Relaxed structures from a DFT study of Cu at the Σ11 (332)[1-10] symmetric tilt grain boundary in bcc Mo

They can include metastable forms and reference structures, such as a clean host or a free molecule. Learned potentials proposed many of the starting structures, and made any amorphous part.

A periodic cell (CuMo151), relaxed in r2SCAN with the first 24 atoms held:
152
Lattice="8.9117 5.225 0 -8.9117 5.225 0 0 0 25.9668" pbc="T T T"
Mo 0 1.098 0.653
Mo -4.456 6.323 0.653
Mo 0 6.323 0.653
Mo 4.456 6.323 0.653
Mo -6.684 4.911 0.96
Mo -2.228 4.911 0.96
Mo 2.228 4.911 0.96
Mo 6.684 4.911 0.96
Mo -4.456 3.46 1.868
Mo 0 3.46 1.868
Mo 4.456 3.46 1.868
Mo 0 8.685 1.868
Mo 0 0.848 24.099
Mo -4.456 6.073 24.099
Mo 0 6.073 24.099
Mo 4.456 6.073 24.099
Mo -2.228 2.299 25.007
Mo 2.228 2.299 25.007
Mo -2.228 7.524 25.007
Mo 2.228 7.524 25.007
Mo -4.456 3.711 25.314
Mo 0 3.711 25.314
Mo 4.456 3.711 25.314
Mo 0 8.936 25.314
Mo -2.23 2.003 2.451
Mo 2.227 2.004 2.45
Mo -2.23 7.232 2.454
Mo 2.228 7.229 2.451
Mo 0.001 0.559 3.158
Mo -4.459 5.785 3.156
Mo 0 5.785 3.156
Mo 4.453 5.785 3.158
Mo -6.682 4.362 3.791
Mo -2.227 4.368 3.792
Mo 2.227 4.362 3.791
Mo 6.684 4.362 3.789
Mo -4.459 2.927 4.494
Mo -0.001 2.927 4.492
Mo 4.453 2.923 4.493
Mo -0.001 8.148 4.494
Mo -2.228 1.495 5.145
Mo -2.229 6.713 5.149
Mo 2.236 1.49 5.162
Mo 2.22 6.716 5.162
Mo 0 0.054 5.816
Mo -4.455 5.279 5.828
Mo -0.001 5.279 5.827
Mo 4.454 5.279 5.816
Mo -2.228 3.832 6.494
Mo 2.233 3.842 6.497
Mo -2.229 9.074 6.489
Mo 2.22 9.066 6.499
Mo 0.001 2.409 7.16
Mo -4.419 7.647 7.179
Mo -0.038 7.648 7.178
Mo 4.457 7.634 7.16
Mo -6.686 6.193 7.852
Mo -2.23 6.184 7.873
Mo 2.228 6.191 7.853
Mo 6.683 6.168 7.852
Mo -4.467 4.766 8.486
Mo 0.012 4.766 8.486
Mo 4.467 4.772 8.493
Mo -0.011 9.998 8.494
Mo -2.228 3.333 9.196
Mo 2.241 3.314 9.206
Mo 2.214 8.541 9.203
Cu -2.227 8.544 9.29
Mo 0 1.893 9.785
Mo -4.483 7.082 9.781
Mo 0.026 7.081 9.781
Mo 4.453 7.117 9.785
Mo 2.249 5.616 10.65
Mo -2.226 5.675 10.602
Mo 6.682 5.713 10.63
Mo -6.705 5.616 10.652
Mo -4.455 4.195 11.004
Mo 0.001 4.196 11.003
Mo 4.552 4.19 10.968
Mo -0.096 9.416 10.969
Mo 0.004 1.469 12.279
Mo -4.449 6.701 12.272
Mo 0.001 6.701 12.274
Mo 4.46 6.694 12.279
Mo -2.22 2.872 12.569
Mo 2.239 2.869 12.551
Mo -2.222 8.086 12.572
Mo 2.228 8.092 12.55
Mo -4.448 4.282 13.535
Mo 0.009 4.282 13.535
Mo 4.445 4.281 13.521
Mo 0.027 9.507 13.521
Mo -6.673 5.707 14.078
Mo -2.22 5.709 14.075
Mo 2.233 5.708 14.079
Mo 6.692 5.704 14.064
Mo 0.007 1.917 14.783
Mo -4.451 7.146 14.781
Mo 0.008 7.146 14.783
Mo 4.462 7.142 14.782
Mo -2.221 3.315 15.426
Mo 2.232 3.315 15.427
Mo -2.221 8.544 15.414
Mo 2.237 8.54 15.427
Mo -4.448 4.743 16.127
Mo 0.006 4.743 16.127
Mo 4.463 4.744 16.121
Mo 0.006 9.97 16.121
Mo -6.678 6.153 16.774
Mo -2.223 6.155 16.771
Mo 2.233 6.154 16.774
Mo 6.689 6.154 16.771
Mo 0.005 2.351 17.459
Mo -4.449 7.577 17.456
Mo 0.004 7.577 17.456
Mo 4.461 7.576 17.458
Mo -2.223 3.765 18.126
Mo 2.233 3.766 18.123
Mo -2.224 8.99 18.123
Mo 2.232 8.99 18.123
Mo -4.452 5.185 18.801
Mo 0.003 5.185 18.8
Mo 4.46 5.184 18.8
Mo 0.003 10.409 18.8
Mo -2.226 1.379 19.474
Mo 2.231 1.38 19.474
Mo -2.226 6.606 19.475
Mo 2.23 6.606 19.474
Mo -4.454 2.792 20.141
Mo 0.002 2.792 20.141
Mo 4.457 2.793 20.14
Mo 0.002 8.017 20.141
Mo -6.682 4.215 20.824
Mo -2.226 4.214 20.823
Mo 2.229 4.215 20.823
Mo 6.686 4.215 20.822
Mo 0 0.4 21.472
Mo -4.456 5.626 21.473
Mo 0 5.626 21.473
Mo 4.455 5.625 21.472
Mo -2.227 1.826 22.178
Mo 2.229 1.826 22.178
Mo -2.227 7.051 22.177
Mo 2.229 7.051 22.178
Mo -4.456 3.223 22.817
Mo 0 3.223 22.817
Mo 4.457 3.223 22.817
Mo -0.001 8.449 22.817
Mo -6.684 4.664 23.51
Mo -2.228 4.664 23.51
Mo 2.227 4.664 23.511
Mo 6.683 4.664 23.51

A periodic cell (CuMo151), relaxed in r2SCAN with the first 24 atoms held:
152
Lattice="8.9117 5.225 0 -8.9117 5.225 0 0 0 25.9668" pbc="T T T"
Mo 0 1.098 0.653
Mo -4.456 6.323 0.653
Mo 0 6.323 0.653
Mo 4.456 6.323 0.653
Mo -6.684 4.911 0.96
Mo -2.228 4.911 0.96
Mo 2.228 4.911 0.96
Mo 6.684 4.911 0.96
Mo -4.456 3.46 1.868
Mo 0 3.46 1.868
Mo 4.456 3.46 1.868
Mo 0 8.685 1.868
Mo 0 0.848 24.099
Mo -4.456 6.073 24.099
Mo 0 6.073 24.099
Mo 4.456 6.073 24.099
Mo -2.228 2.299 25.007
Mo 2.228 2.299 25.007
Mo -2.228 7.524 25.007
Mo 2.228 7.524 25.007
Mo -4.456 3.711 25.314
Mo 0 3.711 25.314
Mo 4.456 3.711 25.314
Mo 0 8.936 25.314
Mo -2.229 1.999 2.452
Mo 2.227 2.001 2.454
Mo -2.228 7.225 2.454
Mo 2.228 7.224 2.452
Mo -0.002 0.552 3.159
Mo -4.456 5.775 3.159
Mo 0.001 5.776 3.159
Mo 4.456 5.776 3.159
Mo -6.686 4.351 3.795
Mo -2.226 4.352 3.795
Mo 2.225 4.351 3.797
Mo 6.687 4.351 3.798
Mo -4.458 2.911 4.496
Mo 0.002 2.91 4.498
Mo 4.454 2.909 4.49
Mo -0.004 8.135 4.498
Mo -2.222 1.476 5.157
Mo 2.224 1.472 5.152
Mo -2.224 6.697 5.153
Mo 2.223 6.7 5.157
Mo 0.009 0.038 5.845
Mo -4.456 5.254 5.83
Mo -0.01 5.263 5.845
Mo 4.455 5.26 5.823
Mo -2.218 3.819 6.502
Mo 2.222 3.82 6.506
Mo -2.224 9.045 6.507
Mo 2.216 9.044 6.503
Mo -4.456 7.62 7.106
Mo 0.017 2.385 7.182
Mo -0.015 7.61 7.182
Mo 4.457 7.588 7.154
Mo -6.644 6.182 7.907
Mo -2.272 6.182 7.906
Mo 2.219 6.162 7.867
Mo 6.69 6.163 7.867
Mo -4.455 4.683 8.463
Mo -0.005 4.747 8.508
Mo 4.456 4.727 8.472
Mo 0.005 9.973 8.508
Mo -2.221 3.287 9.198
Mo 2.221 8.512 9.197
Mo 2.256 3.296 9.264
Mo -2.256 8.521 9.264
Cu -4.459 6.96 9.581
Mo 0 1.859 9.811
Mo 4.453 7.037 9.78
Mo -0.005 7.083 9.811
Mo -6.659 5.605 10.724
Mo -2.25 5.607 10.713
Mo 2.253 5.607 10.671
Mo 6.661 5.61 10.673
Mo 4.456 4.071 10.936
Mo -4.455 4.151 10.953
Mo 0.012 4.186 11.013
Mo -0.011 9.412 11.01
Mo -4.448 6.785 12.108
Mo 0.005 1.484 12.308
Mo 0.011 6.709 12.307
Mo 4.462 6.75 12.278
Mo -2.215 2.907 12.564
Mo 2.212 2.894 12.619
Mo -2.194 8.117 12.611
Mo 2.233 8.135 12.568
Mo 4.467 4.347 13.446
Mo 0.003 4.314 13.54
Mo -4.446 4.388 13.467
Mo 0.021 9.54 13.537
Mo 2.24 5.746 14.082
Mo 6.692 5.745 14.082
Mo -6.66 5.755 14.073
Mo -2.23 5.753 14.071
Mo -4.445 7.197 14.735
Mo 0.004 1.949 14.802
Mo 0.014 7.175 14.801
Mo 4.466 7.192 14.768
Mo -2.23 3.357 15.418
Mo 2.251 3.354 15.418
Mo -2.231 8.58 15.416
Mo 2.249 8.582 15.418
Mo -4.447 4.785 16.105
Mo 0.007 4.774 16.13
Mo 4.465 4.778 16.11
Mo 0.012 9.999 16.129
Mo -6.667 6.189 16.766
Mo -2.229 6.19 16.765
Mo 2.243 6.185 16.772
Mo 6.685 6.184 16.772
Mo -4.448 7.605 17.446
Mo 0.008 2.381 17.459
Mo 0.007 7.605 17.459
Mo 4.464 7.607 17.453
Mo -2.225 3.792 18.12
Mo 2.236 3.791 18.12
Mo -2.224 9.016 18.12
Mo 2.238 9.017 18.119
Mo -4.451 5.209 18.793
Mo 0.004 5.211 18.797
Mo 4.461 5.208 18.793
Mo 0.006 10.435 18.797
Mo -2.225 1.401 19.473
Mo 2.233 1.401 19.472
Mo -2.225 6.626 19.472
Mo 2.233 6.627 19.473
Mo -4.453 2.811 20.137
Mo 0.003 2.811 20.139
Mo 4.459 2.811 20.139
Mo 0.004 8.037 20.139
Mo -6.681 4.232 20.82
Mo -2.226 4.232 20.82
Mo 2.231 4.231 20.82
Mo 6.686 4.231 20.82
Mo 0.001 0.414 21.472
Mo -4.455 5.639 21.472
Mo 0.001 5.639 21.473
Mo 4.456 5.639 21.474
Mo -2.227 1.837 22.176
Mo 2.23 1.838 22.176
Mo -2.227 7.063 22.176
Mo 2.23 7.062 22.176
Mo -4.455 3.231 22.816
Mo 0.001 3.231 22.816
Mo 4.457 3.232 22.814
Mo 0 8.456 22.816
Mo -6.683 4.67 23.509
Mo -2.228 4.67 23.509
Mo 2.228 4.67 23.511
Mo 6.684 4.67 23.511

A slab (CuMo151), relaxed in r2SCAN with the first 24 atoms held:
152
Lattice="8.9117 5.225 0 -8.9117 5.225 0 0 0 37.54" pbc="T T F"
Mo -0.002 0.821 16.909
Mo -4.458 6.046 16.909
Mo -0.002 6.046 16.909
Mo 4.454 6.046 16.909
Mo -2.23 2.281 17.808
Mo 2.226 2.281 17.808
Mo -2.23 7.506 17.808
Mo 2.226 7.506 17.808
Mo -4.458 3.699 18.123
Mo -0.002 3.699 18.123
Mo 4.454 3.699 18.123
Mo -0.002 8.924 18.123
Mo -0.002 1.111 19.419
Mo -4.458 6.336 19.419
Mo -0.002 6.336 19.419
Mo 4.454 6.336 19.419
Mo -6.686 4.928 19.713
Mo -2.23 4.928 19.713
Mo 2.226 4.928 19.713
Mo 6.682 4.928 19.713
Mo -4.458 3.476 20.641
Mo -0.002 3.476 20.641
Mo 4.454 3.476 20.641
Mo -0.002 8.701 20.641
Mo -4.458 4.199 6.487
Mo -0.002 4.199 6.487
Mo 4.453 4.199 6.487
Mo -0.002 9.424 6.487
Mo -6.687 5.54 7.046
Mo -2.231 5.54 7.046
Mo 2.225 5.54 7.046
Mo 6.681 5.54 7.046
Mo -0.002 1.807 7.62
Mo -4.458 7.032 7.62
Mo -0.002 7.032 7.62
Mo 4.454 7.032 7.62
Mo -2.228 3.155 8.18
Mo 2.228 3.155 8.18
Mo -2.228 8.38 8.18
Mo 2.228 8.38 8.18
Mo -4.457 4.622 8.91
Mo -0.001 4.622 8.91
Mo 4.455 4.622 8.91
Mo -0.001 9.847 8.91
Mo -6.685 6.01 9.569
Mo -2.229 6.01 9.569
Mo 2.227 6.01 9.569
Mo 6.682 6.01 9.569
Mo 0 2.244 10.252
Mo -4.456 7.469 10.252
Mo 0 7.469 10.252
Mo 4.456 7.469 10.252
Mo -2.231 3.654 10.927
Mo 2.225 3.654 10.927
Mo -2.231 8.879 10.927
Mo 2.225 8.879 10.927
Mo -4.457 5.084 11.63
Mo -0.001 5.084 11.63
Mo 4.455 5.084 11.63
Mo -0.001 10.309 11.63
Mo -6.686 6.516 12.287
Mo -2.23 6.516 12.287
Mo 2.226 6.516 12.287
Mo 6.681 6.516 12.287
Mo -4.459 2.72 12.956
Mo -0.003 2.72 12.956
Mo 4.453 2.72 12.955
Mo -0.003 7.944 12.956
Mo -6.686 4.139 13.64
Mo -2.23 4.139 13.64
Mo 2.226 4.138 13.64
Mo 6.682 4.139 13.64
Mo -0.003 0.335 14.276
Mo -4.459 5.56 14.276
Mo -0.003 5.56 14.276
Mo 4.453 5.56 14.276
Mo -2.23 1.766 14.979
Mo 2.226 1.766 14.979
Mo -2.23 6.991 14.979
Mo 2.226 6.991 14.979
Mo -4.459 3.174 15.619
Mo -0.003 3.174 15.62
Mo 4.453 3.174 15.62
Mo -0.003 8.399 15.62
Mo -6.687 4.621 16.31
Mo -2.231 4.621 16.31
Mo 2.225 4.621 16.31
Mo 6.681 4.621 16.31
Mo -2.231 2.044 21.227
Mo 2.225 2.043 21.222
Mo -2.231 7.268 21.221
Mo 2.224 7.27 21.227
Mo -0.001 0.599 21.923
Mo -4.46 5.821 21.921
Mo -0.006 5.824 21.923
Mo 4.452 5.825 21.919
Mo -6.687 4.415 22.561
Mo -2.23 4.416 22.561
Mo 2.225 4.415 22.56
Mo 6.682 4.415 22.56
Mo -4.458 2.983 23.267
Mo -0.004 2.984 23.261
Mo 4.453 2.987 23.254
Mo -0.004 8.21 23.262
Mo -2.233 1.562 23.898
Mo 2.233 1.566 23.906
Mo -2.237 6.79 23.906
Mo 2.227 6.788 23.898
Mo -0.002 0.144 24.582
Mo -4.46 5.369 24.586
Mo -0.002 5.369 24.583
Mo 4.453 5.358 24.585
Mo -6.688 3.937 25.251
Mo -2.229 3.938 25.252
Mo 2.223 3.937 25.252
Mo 6.682 3.937 25.254
Mo -0.003 2.505 25.905
Mo -4.457 7.734 25.928
Mo -0.001 7.732 25.905
Mo 4.455 7.738 25.913
Mo -6.689 6.297 26.612
Mo -2.227 6.298 26.611
Mo 2.23 6.301 26.613
Mo 6.678 6.302 26.61
Mo -4.457 4.887 27.293
Mo -0.004 4.894 27.292
Mo 4.454 4.889 27.285
Mo 0.004 10.117 27.292
Mo -2.225 3.439 27.97
Mo 2.212 3.43 27.981
Mo -2.213 8.657 27.981
Mo 2.222 8.662 27.969
Mo -0.003 2.035 28.617
Mo -4.456 7.266 28.584
Mo -0.001 7.259 28.618
Mo 4.457 7.258 28.632
Mo -6.623 5.837 29.38
Mo -2.289 5.836 29.378
Mo 2.241 5.807 29.358
Mo 6.669 5.807 29.354
Mo -4.458 4.41 29.909
Mo 4.456 4.411 29.909
Mo 0.002 4.463 29.91
Mo -0.007 9.689 29.91
Mo -2.222 2.977 30.487
Mo 2.15 2.994 30.494
Mo -2.152 8.22 30.496
Mo 2.217 8.201 30.485
Mo -0.016 1.619 31.041
Mo 0.005 6.844 31.041
Mo 4.454 6.826 31.047
Cu -4.457 6.904 31.019

A slab (CuMo151), relaxed in r2SCAN with the first 24 atoms held:
152
Lattice="8.9117 5.225 0 -8.9117 5.225 0 0 0 37.54" pbc="T T F"
Mo -0.002 0.821 16.909
Mo -4.458 6.046 16.909
Mo -0.002 6.046 16.909
Mo 4.454 6.046 16.909
Mo -2.23 2.281 17.808
Mo 2.226 2.281 17.808
Mo -2.23 7.506 17.808
Mo 2.226 7.506 17.808
Mo -4.458 3.699 18.123
Mo -0.002 3.699 18.123
Mo 4.454 3.699 18.123
Mo -0.002 8.924 18.123
Mo -0.002 1.111 19.419
Mo -4.458 6.336 19.419
Mo -0.002 6.336 19.419
Mo 4.454 6.336 19.419
Mo -6.686 4.928 19.713
Mo -2.23 4.928 19.713
Mo 2.226 4.928 19.713
Mo 6.682 4.928 19.713
Mo -4.458 3.476 20.641
Mo -0.002 3.476 20.641
Mo 4.454 3.476 20.641
Mo -0.002 8.701 20.641
Mo -4.458 4.199 6.487
Mo -0.002 4.199 6.487
Mo 4.454 4.199 6.487
Mo -0.002 9.424 6.487
Mo -6.687 5.54 7.046
Mo -2.231 5.54 7.046
Mo 2.225 5.54 7.046
Mo 6.681 5.54 7.046
Mo -0.002 1.807 7.62
Mo -4.458 7.032 7.62
Mo -0.002 7.032 7.62
Mo 4.454 7.032 7.62
Mo -2.228 3.154 8.18
Mo 2.228 3.154 8.18
Mo -2.228 8.379 8.18
Mo 2.228 8.379 8.18
Mo -4.457 4.621 8.91
Mo -0.001 4.621 8.91
Mo 4.455 4.621 8.91
Mo -0.001 9.846 8.91
Mo -6.685 6.01 9.569
Mo -2.229 6.01 9.569
Mo 2.226 6.01 9.569
Mo 6.682 6.01 9.569
Mo 0 2.244 10.252
Mo -4.456 7.468 10.252
Mo 0 7.468 10.252
Mo 4.456 7.468 10.252
Mo -2.231 3.654 10.927
Mo 2.225 3.654 10.927
Mo -2.231 8.879 10.927
Mo 2.225 8.879 10.927
Mo -4.457 5.084 11.63
Mo -0.001 5.084 11.63
Mo 4.455 5.084 11.63
Mo -0.001 10.309 11.63
Mo -6.686 6.515 12.287
Mo -2.231 6.516 12.287
Mo 2.226 6.515 12.287
Mo 6.681 6.515 12.287
Mo -4.459 2.719 12.956
Mo -0.003 2.719 12.956
Mo 4.453 2.719 12.956
Mo -0.003 7.944 12.956
Mo -6.686 4.138 13.64
Mo -2.23 4.138 13.64
Mo 2.226 4.138 13.64
Mo 6.682 4.138 13.64
Mo -0.003 0.335 14.276
Mo -4.459 5.56 14.276
Mo -0.003 5.56 14.276
Mo 4.453 5.56 14.276
Mo -2.23 1.765 14.979
Mo 2.225 1.765 14.979
Mo -2.23 6.99 14.979
Mo 2.226 6.99 14.979
Mo -4.459 3.173 15.62
Mo -0.003 3.173 15.62
Mo 4.453 3.173 15.619
Mo -0.003 8.398 15.619
Mo -6.687 4.621 16.311
Mo -2.231 4.621 16.311
Mo 2.225 4.621 16.311
Mo 6.681 4.621 16.311
Mo -2.231 2.047 21.222
Mo 2.224 2.045 21.229
Mo -2.231 7.268 21.225
Mo 2.225 7.27 21.23
Mo -0.004 0.599 21.92
Mo -4.459 5.823 21.921
Mo -0.003 5.823 21.922
Mo 4.453 5.823 21.92
Mo -6.685 4.416 22.56
Mo -2.23 4.414 22.562
Mo 2.224 4.415 22.56
Mo 6.682 4.417 22.552
Mo -4.457 2.984 23.266
Mo -0.006 2.985 23.267
Mo 4.455 2.987 23.269
Mo -0.006 8.211 23.269
Mo -2.23 1.56 23.902
Mo 2.224 1.564 23.897
Mo -2.23 6.789 23.899
Mo 2.229 6.789 23.898
Mo 0.001 0.142 24.585
Mo -4.461 5.365 24.584
Mo -0.001 5.366 24.586
Mo 4.449 5.367 24.584
Mo -6.684 3.94 25.255
Mo -2.231 3.948 25.261
Mo 2.221 3.94 25.257
Mo 6.681 3.937 25.257
Mo -0.003 2.506 25.916
Mo -4.468 7.723 25.899
Mo 0.009 7.723 25.898
Mo 4.456 7.732 25.917
Mo -6.68 6.3 26.62
Mo -2.232 6.302 26.61
Mo 2.22 6.302 26.62
Mo 6.68 6.316 26.607
Mo -4.45 4.887 27.306
Mo -0.009 4.887 27.307
Mo 4.451 4.886 27.294
Mo 0.004 10.112 27.295
Mo -2.229 8.69 27.864
Mo -2.23 3.421 27.973
Mo 2.227 3.426 27.974
Mo 2.225 8.651 27.974
Mo -0.009 2.029 28.637
Mo -4.411 7.28 28.635
Mo -0.048 7.28 28.632
Mo 4.462 7.254 28.637
Mo 6.682 5.758 29.331
Mo -6.666 5.814 29.355
Mo -2.23 5.769 29.401
Mo 2.209 5.813 29.354
Mo 4.44 4.441 29.92
Mo -4.473 4.464 29.945
Mo 0.012 4.466 29.945
Mo 0.012 9.668 29.921
Cu -2.231 8.257 30.382
Mo 2.242 2.936 30.493
Mo -2.233 2.954 30.499
Mo 2.207 8.161 30.491
Mo -0.019 1.596 31.049
Mo -4.463 6.843 31.03
Mo -0.002 6.841 31.027
Mo 4.467 6.819 31.049

A slab (CuMo152), relaxed in r2SCAN with the first 24 atoms held:
153
Lattice="8.9117 5.225 0 -8.9117 5.225 0 0 0 37.54" pbc="T T F"
Mo -0.002 0.821 16.909
Mo -4.458 6.046 16.909
Mo -0.002 6.046 16.909
Mo 4.454 6.046 16.909
Mo -2.23 2.281 17.808
Mo 2.226 2.281 17.808
Mo -2.23 7.506 17.808
Mo 2.226 7.506 17.808
Mo -4.458 3.699 18.123
Mo -0.002 3.699 18.123
Mo 4.454 3.699 18.123
Mo -0.002 8.924 18.123
Mo -0.002 1.111 19.419
Mo -4.458 6.336 19.419
Mo -0.002 6.336 19.419
Mo 4.454 6.336 19.419
Mo -6.686 4.928 19.713
Mo -2.23 4.928 19.713
Mo 2.226 4.928 19.713
Mo 6.682 4.928 19.713
Mo -4.458 3.476 20.641
Mo -0.002 3.476 20.641
Mo 4.454 3.476 20.641
Mo -0.002 8.701 20.641
Mo -4.458 4.199 6.487
Mo -0.002 4.199 6.487
Mo 4.453 4.199 6.487
Mo -0.002 9.424 6.487
Mo -6.687 5.54 7.046
Mo -2.231 5.54 7.046
Mo 2.225 5.54 7.046
Mo 6.681 5.54 7.046
Mo -0.002 1.807 7.62
Mo -4.458 7.032 7.62
Mo -0.002 7.032 7.62
Mo 4.454 7.032 7.62
Mo -2.228 3.154 8.18
Mo 2.228 3.154 8.18
Mo -2.228 8.379 8.18
Mo 2.228 8.379 8.18
Mo -4.457 4.621 8.91
Mo -0.001 4.621 8.91
Mo 4.455 4.621 8.91
Mo -0.001 9.846 8.91
Mo -6.685 6.01 9.569
Mo -2.229 6.01 9.569
Mo 2.226 6.01 9.569
Mo 6.682 6.01 9.569
Mo 0 2.244 10.252
Mo -4.456 7.468 10.252
Mo 0 7.468 10.252
Mo 4.455 7.468 10.251
Mo -2.231 3.654 10.927
Mo 2.225 3.654 10.927
Mo -2.231 8.879 10.927
Mo 2.225 8.879 10.927
Mo -4.457 5.084 11.63
Mo -0.001 5.084 11.63
Mo 4.455 5.084 11.63
Mo -0.001 10.309 11.63
Mo -6.686 6.515 12.287
Mo -2.23 6.515 12.287
Mo 2.225 6.515 12.287
Mo 6.681 6.515 12.287
Mo -4.459 2.719 12.956
Mo -0.003 2.72 12.956
Mo 4.453 2.719 12.956
Mo -0.003 7.944 12.956
Mo -6.686 4.138 13.64
Mo -2.23 4.139 13.64
Mo 2.226 4.138 13.64
Mo 6.682 4.138 13.64
Mo -0.003 0.335 14.276
Mo -4.459 5.56 14.276
Mo -0.003 5.56 14.276
Mo 4.453 5.56 14.276
Mo -2.23 1.765 14.979
Mo 2.226 1.765 14.979
Mo -2.23 6.99 14.979
Mo 2.226 6.99 14.979
Mo -4.459 3.173 15.619
Mo -0.003 3.173 15.619
Mo 4.453 3.173 15.62
Mo -0.003 8.398 15.62
Mo -6.687 4.621 16.31
Mo -2.231 4.621 16.31
Mo 2.225 4.621 16.31
Mo 6.681 4.621 16.31
Mo -2.231 2.046 21.228
Mo 2.225 2.046 21.228
Mo -2.231 7.271 21.228
Mo 2.226 7.271 21.228
Mo -0.003 0.598 21.921
Mo -4.459 5.823 21.921
Mo -0.003 5.822 21.919
Mo 4.453 5.823 21.921
Mo -6.686 4.415 22.56
Mo -2.229 4.414 22.56
Mo 2.225 4.414 22.561
Mo 6.681 4.415 22.56
Mo -4.458 2.985 23.266
Mo -0.003 2.985 23.267
Mo 4.452 2.984 23.265
Mo -0.003 8.209 23.265
Mo -2.229 1.562 23.899
Mo 2.226 1.562 23.898
Mo -2.23 6.788 23.899
Mo 2.226 6.788 23.898
Mo -0.003 0.143 24.584
Mo -4.459 5.366 24.583
Mo -0.003 5.369 24.587
Mo 4.455 5.366 24.584
Mo -6.686 3.939 25.255
Mo -2.232 3.936 25.258
Mo 2.229 3.937 25.255
Mo 6.682 3.939 25.255
Mo 0.001 2.506 25.909
Mo -4.457 7.731 25.912
Mo -0.001 7.737 25.913
Mo 4.455 7.73 25.911
Mo -6.687 6.301 26.615
Mo -2.235 6.302 26.612
Mo 2.231 6.301 26.61
Mo 6.684 6.302 26.616
Mo -4.458 4.889 27.288
Mo 0.001 4.896 27.258
Mo 4.459 4.89 27.29
Mo 0 10.116 27.29
Mo -2.233 3.434 27.963
Mo 2.23 3.431 27.971
Mo -2.23 8.657 27.976
Mo 2.23 8.657 27.974
Mo 0 2.044 28.635
Mo -4.47 7.27 28.636
Mo 0 7.265 28.622
Mo 4.469 7.27 28.634
Mo -2.239 5.81 29.34
Mo 2.24 5.813 29.34
Mo -6.679 5.798 29.365
Mo 6.683 5.798 29.369
Mo -4.452 4.453 29.926
Mo 0.008 4.469 29.903
Mo 4.453 4.456 29.926
Mo 0.002 9.659 29.921
Mo -2.23 2.971 30.539
Mo 2.216 2.972 30.533
Mo -2.226 8.173 30.495
Mo 2.227 8.175 30.495
Mo 0.002 1.605 31.057
Mo -0.001 6.778 31.059
Mo 4.467 6.849 31.066
Mo -4.469 6.851 31.062
Cu -0.3 3.94 32.279
